Relaxed structures from a DFT study of In at the Σ9 (114)[1-10] symmetric tilt grain boundary in bcc Mo

They can include metastable forms and reference structures, such as a clean host or a free molecule. Learned potentials proposed many of the starting structures, and made any amorphous part.

A slab (1 In and 143 Mo atoms), relaxed in r2SCAN with the first 20 atoms held:
144
Lattice="8.9117 0 0 0 9.4523 0 0 0 38.85" pbc="T T F"
Mo 3.34 0.533 18.124
Mo 7.796 0.533 18.124
Mo 1.112 5.259 18.124
Mo 5.568 5.259 18.124
Mo 3.34 3.082 18.81
Mo 7.796 3.082 18.81
Mo 1.112 7.808 18.81
Mo 5.568 7.808 18.81
Mo 1.112 3.729 20.151
Mo 5.568 3.729 20.151
Mo 3.34 8.455 20.151
Mo 7.796 8.455 20.151
Mo 1.112 1.107 20.379
Mo 5.568 1.107 20.379
Mo 3.34 5.833 20.379
Mo 7.796 5.833 20.379
Mo 3.34 3.213 21.536
Mo 7.796 3.213 21.536
Mo 1.112 7.939 21.536
Mo 5.568 7.939 21.536
Mo 1.111 1.05 6.496
Mo 5.567 1.05 6.496
Mo 3.339 5.776 6.496
Mo 7.795 5.776 6.496
Mo 1.11 3.509 7.136
Mo 5.566 3.509 7.136
Mo 3.338 8.235 7.136
Mo 7.794 8.235 7.136
Mo 3.338 1.496 7.759
Mo 7.794 1.496 7.759
Mo 1.11 6.222 7.759
Mo 5.566 6.222 7.759
Mo 3.339 4.136 8.453
Mo 7.795 4.136 8.453
Mo 1.111 8.863 8.454
Mo 5.567 8.863 8.453
Mo 1.111 2.075 9.286
Mo 5.567 2.075 9.286
Mo 3.339 6.802 9.286
Mo 7.795 6.801 9.286
Mo 1.11 4.683 10.005
Mo 5.566 4.683 10.005
Mo 3.338 9.409 10.005
Mo 7.794 9.409 10.005
Mo 3.339 2.57 10.749
Mo 7.795 2.57 10.749
Mo 1.111 7.296 10.749
Mo 5.567 7.296 10.749
Mo 1.111 0.455 11.473
Mo 5.567 0.455 11.473
Mo 3.339 5.181 11.473
Mo 7.795 5.181 11.473
Mo 1.111 3.089 12.247
Mo 5.567 3.089 12.247
Mo 3.339 7.815 12.247
Mo 7.795 7.815 12.248
Mo 3.339 0.99 12.961
Mo 7.795 0.99 12.961
Mo 1.111 5.716 12.961
Mo 5.567 5.716 12.961
Mo 3.339 3.628 13.723
Mo 7.795 3.628 13.724
Mo 1.111 8.354 13.724
Mo 5.567 8.354 13.724
Mo 1.112 1.517 14.447
Mo 5.567 1.517 14.447
Mo 3.34 6.242 14.447
Mo 7.795 6.243 14.447
Mo 1.112 4.141 15.204
Mo 5.568 4.141 15.204
Mo 3.34 8.867 15.204
Mo 7.796 8.867 15.204
Mo 3.341 2.019 15.926
Mo 7.796 2.019 15.926
Mo 1.113 6.746 15.926
Mo 5.569 6.746 15.926
Mo 3.341 4.676 16.702
Mo 7.797 4.676 16.703
Mo 1.113 9.402 16.703
Mo 5.569 9.402 16.703
Mo 1.113 2.556 17.425
Mo 5.569 2.556 17.425
Mo 3.341 7.282 17.423
Mo 7.797 7.282 17.424
Mo 3.34 0.649 22.169
Mo 7.796 0.649 22.166
Mo 1.112 5.374 22.163
Mo 5.567 5.374 22.163
Mo 1.112 2.688 22.934
Mo 5.569 2.688 22.934
Mo 3.34 7.412 22.925
Mo 7.797 7.411 22.931
Mo 1.113 0.086 23.629
Mo 5.567 0.086 23.628
Mo 3.34 4.811 23.639
Mo 7.796 4.811 23.636
Mo 3.339 2.159 24.423
Mo 7.795 2.155 24.424
Mo 1.11 6.883 24.422
Mo 5.568 6.883 24.421
Mo 1.109 4.279 25.128
Mo 5.569 4.279 25.13
Mo 3.339 9.007 25.139
Mo 7.795 9.009 25.132
Mo 1.109 1.652 25.886
Mo 5.568 1.652 25.886
Mo 3.338 6.373 25.869
Mo 7.794 6.378 25.884
Mo 3.339 3.749 26.621
Mo 7.795 3.759 26.607
Mo 1.113 8.49 26.598
Mo 5.564 8.49 26.597
Mo 3.338 1.121 27.389
Mo 7.793 1.121 27.395
Mo 1.113 5.845 27.386
Mo 5.564 5.845 27.386
Mo 1.119 3.235 28.102
Mo 5.557 3.235 28.103
Mo 3.337 7.963 28.103
Mo 7.793 7.958 28.105
Mo 1.103 0.635 28.848
Mo 5.57 0.634 28.847
Mo 3.337 5.362 28.835
Mo 7.792 5.345 28.854
Mo 3.338 2.731 29.637
Mo 7.794 2.744 29.567
Mo 1.101 7.462 29.555
Mo 5.574 7.463 29.556
Mo 3.337 0.016 30.325
Mo 7.793 0.061 30.415
Mo 1.115 4.817 30.396
Mo 5.562 4.816 30.395
Mo 1.044 2.169 31.074
Mo 5.631 2.169 31.074
Mo 3.338 6.865 31.087
Mo 7.793 6.915 31.102
Mo 3.335 4.237 31.666
Mo 7.792 4.212 31.717
Mo 1.147 8.912 31.708
Mo 5.53 8.912 31.708
Mo 7.793 1.75 32.362
Mo 1.118 6.462 32.354
Mo 5.561 6.464 32.354
In 3.337 1.522 32.721

A slab (1 In and 144 Mo atoms), relaxed in r2SCAN with the first 20 atoms held:
145
Lattice="8.9117 0 0 0 9.4523 0 0 0 38.85" pbc="T T F"
Mo 3.34 0.533 18.124
Mo 7.796 0.533 18.124
Mo 1.112 5.259 18.124
Mo 5.568 5.259 18.124
Mo 3.34 3.082 18.81
Mo 7.796 3.082 18.81
Mo 1.112 7.808 18.81
Mo 5.568 7.808 18.81
Mo 1.112 3.729 20.151
Mo 5.568 3.729 20.151
Mo 3.34 8.455 20.151
Mo 7.796 8.455 20.151
Mo 1.112 1.107 20.379
Mo 5.568 1.107 20.379
Mo 3.34 5.833 20.379
Mo 7.796 5.833 20.379
Mo 3.34 3.213 21.536
Mo 7.796 3.213 21.536
Mo 1.112 7.939 21.536
Mo 5.568 7.939 21.536
In 3.339 2.98 5.368
Mo 1.113 1.105 6.469
Mo 5.564 1.104 6.468
Mo 3.338 5.7 6.486
Mo 7.795 5.706 6.491
Mo 1.093 3.542 7.097
Mo 5.584 3.542 7.096
Mo 7.794 8.233 7.138
Mo 3.338 8.235 7.166
Mo 7.793 1.492 7.739
Mo 3.338 1.447 7.79
Mo 1.1 6.206 7.766
Mo 5.575 6.207 7.766
Mo 3.339 4.138 8.451
Mo 7.794 4.138 8.481
Mo 1.1 8.841 8.451
Mo 5.578 8.84 8.452
Mo 1.107 2.063 9.292
Mo 5.57 2.063 9.292
Mo 3.339 6.803 9.268
Mo 7.794 6.79 9.278
Mo 1.109 4.671 10.003
Mo 5.567 4.671 10.003
Mo 3.338 9.402 10.015
Mo 7.794 9.397 9.995
Mo 3.339 2.557 10.75
Mo 7.794 2.558 10.743
Mo 1.11 7.293 10.746
Mo 5.568 7.293 10.746
Mo 1.109 0.448 11.468
Mo 5.57 0.448 11.468
Mo 3.339 5.171 11.47
Mo 7.795 5.175 11.479
Mo 5.566 3.082 12.25
Mo 3.339 7.806 12.245
Mo 7.795 7.809 12.244
Mo 1.112 3.082 12.25
Mo 3.339 0.987 12.961
Mo 7.795 0.985 12.957
Mo 1.11 5.708 12.963
Mo 5.568 5.708 12.963
Mo 3.34 3.622 13.727
Mo 7.795 3.62 13.726
Mo 1.112 8.349 13.724
Mo 5.567 8.349 13.724
Mo 1.112 1.511 14.445
Mo 5.567 1.512 14.445
Mo 3.34 6.238 14.448
Mo 7.796 6.239 14.45
Mo 1.113 4.139 15.205
Mo 5.568 4.139 15.204
Mo 3.34 8.861 15.206
Mo 7.796 8.862 15.204
Mo 3.341 2.015 15.927
Mo 7.796 2.016 15.926
Mo 1.112 6.743 15.926
Mo 5.569 6.743 15.926
Mo 3.341 4.673 16.701
Mo 7.797 4.673 16.702
Mo 1.113 9.4 16.704
Mo 5.569 9.399 16.704
Mo 1.113 2.554 17.424
Mo 5.569 2.554 17.424
Mo 3.341 7.28 17.425
Mo 7.797 7.28 17.426
Mo 3.34 0.648 22.167
Mo 7.796 0.648 22.167
Mo 1.112 5.374 22.167
Mo 5.568 5.374 22.167
Mo 1.113 2.685 22.931
Mo 5.569 2.685 22.931
Mo 3.341 7.411 22.932
Mo 7.797 7.411 22.932
Mo 1.113 0.085 23.63
Mo 5.569 0.085 23.63
Mo 3.341 4.811 23.63
Mo 7.797 4.811 23.63
Mo 3.34 2.156 24.423
Mo 7.796 2.156 24.423
Mo 1.112 6.883 24.423
Mo 5.568 6.883 24.423
Mo 1.112 4.28 25.135
Mo 5.568 4.28 25.135
Mo 3.34 9.006 25.135
Mo 7.796 9.006 25.135
Mo 1.112 1.649 25.885
Mo 5.568 1.649 25.885
Mo 3.34 6.375 25.885
Mo 7.796 6.375 25.885
Mo 3.341 3.759 26.596
Mo 7.796 3.759 26.596
Mo 1.113 8.485 26.596
Mo 5.569 8.485 26.596
Mo 3.34 1.117 27.388
Mo 7.796 1.117 27.388
Mo 1.112 5.843 27.388
Mo 5.568 5.843 27.388
Mo 1.112 3.233 28.104
Mo 5.568 3.233 28.104
Mo 3.34 7.959 28.104
Mo 7.796 7.959 28.104
Mo 1.111 0.621 28.847
Mo 5.567 0.621 28.847
Mo 3.339 5.347 28.847
Mo 7.795 5.347 28.847
Mo 3.341 2.74 29.561
Mo 7.796 2.739 29.561
Mo 1.113 7.466 29.561
Mo 5.568 7.466 29.561
Mo 3.341 0.074 30.401
Mo 7.796 0.074 30.401
Mo 1.113 4.8 30.401
Mo 5.568 4.8 30.401
Mo 1.113 2.159 31.093
Mo 5.569 2.159 31.093
Mo 3.341 6.886 31.093
Mo 7.796 6.886 31.093
Mo 3.34 4.177 31.712
Mo 7.795 4.177 31.712
Mo 1.112 8.903 31.712
Mo 5.567 8.903 31.712
Mo 3.341 1.719 32.356
Mo 7.797 1.719 32.356
Mo 1.113 6.445 32.356
Mo 5.569 6.445 32.356

A slab (1 In and 143 Mo atoms), relaxed in r2SCAN with the first 20 atoms held:
144
Lattice="8.9117 0 0 0 9.4523 0 0 0 38.85" pbc="T T F"
Mo 3.34 0.533 18.124
Mo 7.796 0.533 18.124
Mo 1.112 5.259 18.124
Mo 5.568 5.259 18.124
Mo 3.34 3.082 18.81
Mo 7.796 3.082 18.81
Mo 1.112 7.808 18.81
Mo 5.568 7.808 18.81
Mo 1.112 3.729 20.151
Mo 5.568 3.729 20.151
Mo 3.34 8.455 20.151
Mo 7.796 8.455 20.151
Mo 1.112 1.107 20.379
Mo 5.568 1.107 20.379
Mo 3.34 5.833 20.379
Mo 7.796 5.833 20.379
Mo 3.34 3.213 21.536
Mo 7.796 3.213 21.536
Mo 1.112 7.939 21.536
Mo 5.568 7.939 21.536
Mo 1.113 0.607 6.495
Mo 5.567 1.014 6.505
Mo 3.332 5.787 6.511
Mo 7.802 5.788 6.511
In 1.111 3.52 6.633
Mo 5.567 3.464 7.147
Mo 3.338 8.266 7.125
Mo 7.794 8.266 7.127
Mo 7.848 1.486 7.75
Mo 5.565 6.251 7.735
Mo 3.285 1.487 7.75
Mo 1.111 6.253 7.776
Mo 3.373 4.171 8.483
Mo 7.76 4.171 8.482
Mo 1.111 8.828 8.548
Mo 5.566 8.882 8.465
Mo 1.111 2.072 9.268
Mo 5.567 2.072 9.264
Mo 3.341 6.795 9.3
Mo 7.79 6.796 9.3
Mo 1.11 4.651 9.962
Mo 5.566 4.681 9.995
Mo 3.349 9.419 10.002
Mo 7.783 9.419 10.003
Mo 3.339 2.573 10.75
Mo 5.567 7.295 10.747
Mo 7.794 2.574 10.75
Mo 1.112 7.287 10.772
Mo 1.111 0.463 11.478
Mo 5.567 0.459 11.481
Mo 3.336 5.18 11.479
Mo 7.798 5.181 11.479
Mo 1.111 3.089 12.246
Mo 5.568 3.09 12.231
Mo 3.338 7.818 12.257
Mo 7.796 7.818 12.257
Mo 1.111 5.713 12.943
Mo 3.339 0.996 12.959
Mo 7.795 0.995 12.96
Mo 5.567 5.716 12.952
Mo 3.337 3.63 13.726
Mo 7.798 3.63 13.726
Mo 1.112 8.352 13.736
Mo 5.567 8.356 13.725
Mo 1.112 1.518 14.445
Mo 5.567 1.518 14.45
Mo 3.342 6.243 14.452
Mo 7.794 6.243 14.453
Mo 1.113 4.141 15.204
Mo 5.569 4.138 15.202
Mo 3.341 8.868 15.208
Mo 7.795 8.869 15.208
Mo 3.34 2.018 15.927
Mo 7.797 2.019 15.927
Mo 1.112 6.745 15.919
Mo 5.569 6.744 15.923
Mo 3.341 4.677 16.705
Mo 7.796 4.677 16.704
Mo 1.113 9.403 16.707
Mo 5.568 9.401 16.703
Mo 1.113 2.557 17.422
Mo 5.569 2.555 17.426
Mo 3.341 7.282 17.426
Mo 7.797 7.282 17.426
Mo 3.34 0.647 22.167
Mo 7.796 0.647 22.167
Mo 1.112 5.373 22.167
Mo 5.568 5.373 22.168
Mo 1.113 2.684 22.931
Mo 5.569 2.684 22.931
Mo 3.341 7.41 22.932
Mo 7.797 7.41 22.932
Mo 1.113 0.084 23.63
Mo 5.568 0.084 23.63
Mo 3.34 4.81 23.63
Mo 7.796 4.81 23.63
Mo 3.339 2.155 24.423
Mo 7.795 2.155 24.423
Mo 1.111 6.881 24.423
Mo 5.567 6.881 24.423
Mo 1.111 4.278 25.135
Mo 5.567 4.278 25.135
Mo 3.339 9.004 25.135
Mo 7.795 9.004 25.135
Mo 1.111 1.647 25.885
Mo 5.567 1.647 25.885
Mo 3.339 6.373 25.885
Mo 7.795 6.372 25.885
Mo 3.339 3.756 26.596
Mo 7.795 3.756 26.596
Mo 1.111 8.482 26.596
Mo 5.567 8.482 26.596
Mo 3.338 1.114 27.388
Mo 7.794 1.114 27.388
Mo 1.111 5.84 27.388
Mo 5.566 5.84 27.388
Mo 1.11 3.23 28.105
Mo 5.566 3.23 28.105
Mo 3.338 7.956 28.105
Mo 7.794 7.956 28.105
Mo 1.109 0.617 28.847
Mo 5.565 0.617 28.847
Mo 3.337 5.343 28.847
Mo 7.793 5.343 28.847
Mo 3.338 2.736 29.561
Mo 7.794 2.736 29.561
Mo 1.111 7.462 29.562
Mo 5.566 7.462 29.562
Mo 3.338 0.07 30.401
Mo 7.794 0.07 30.401
Mo 1.11 4.796 30.401
Mo 5.566 4.796 30.401
Mo 1.11 2.155 31.094
Mo 5.566 2.155 31.094
Mo 3.338 6.881 31.094
Mo 7.794 6.881 31.094
Mo 3.337 4.173 31.713
Mo 7.793 4.172 31.713
Mo 1.109 8.899 31.713
Mo 5.565 8.899 31.713
Mo 3.338 1.714 32.356
Mo 7.794 1.714 32.356
Mo 1.11 6.44 32.356
Mo 5.566 6.44 32.356
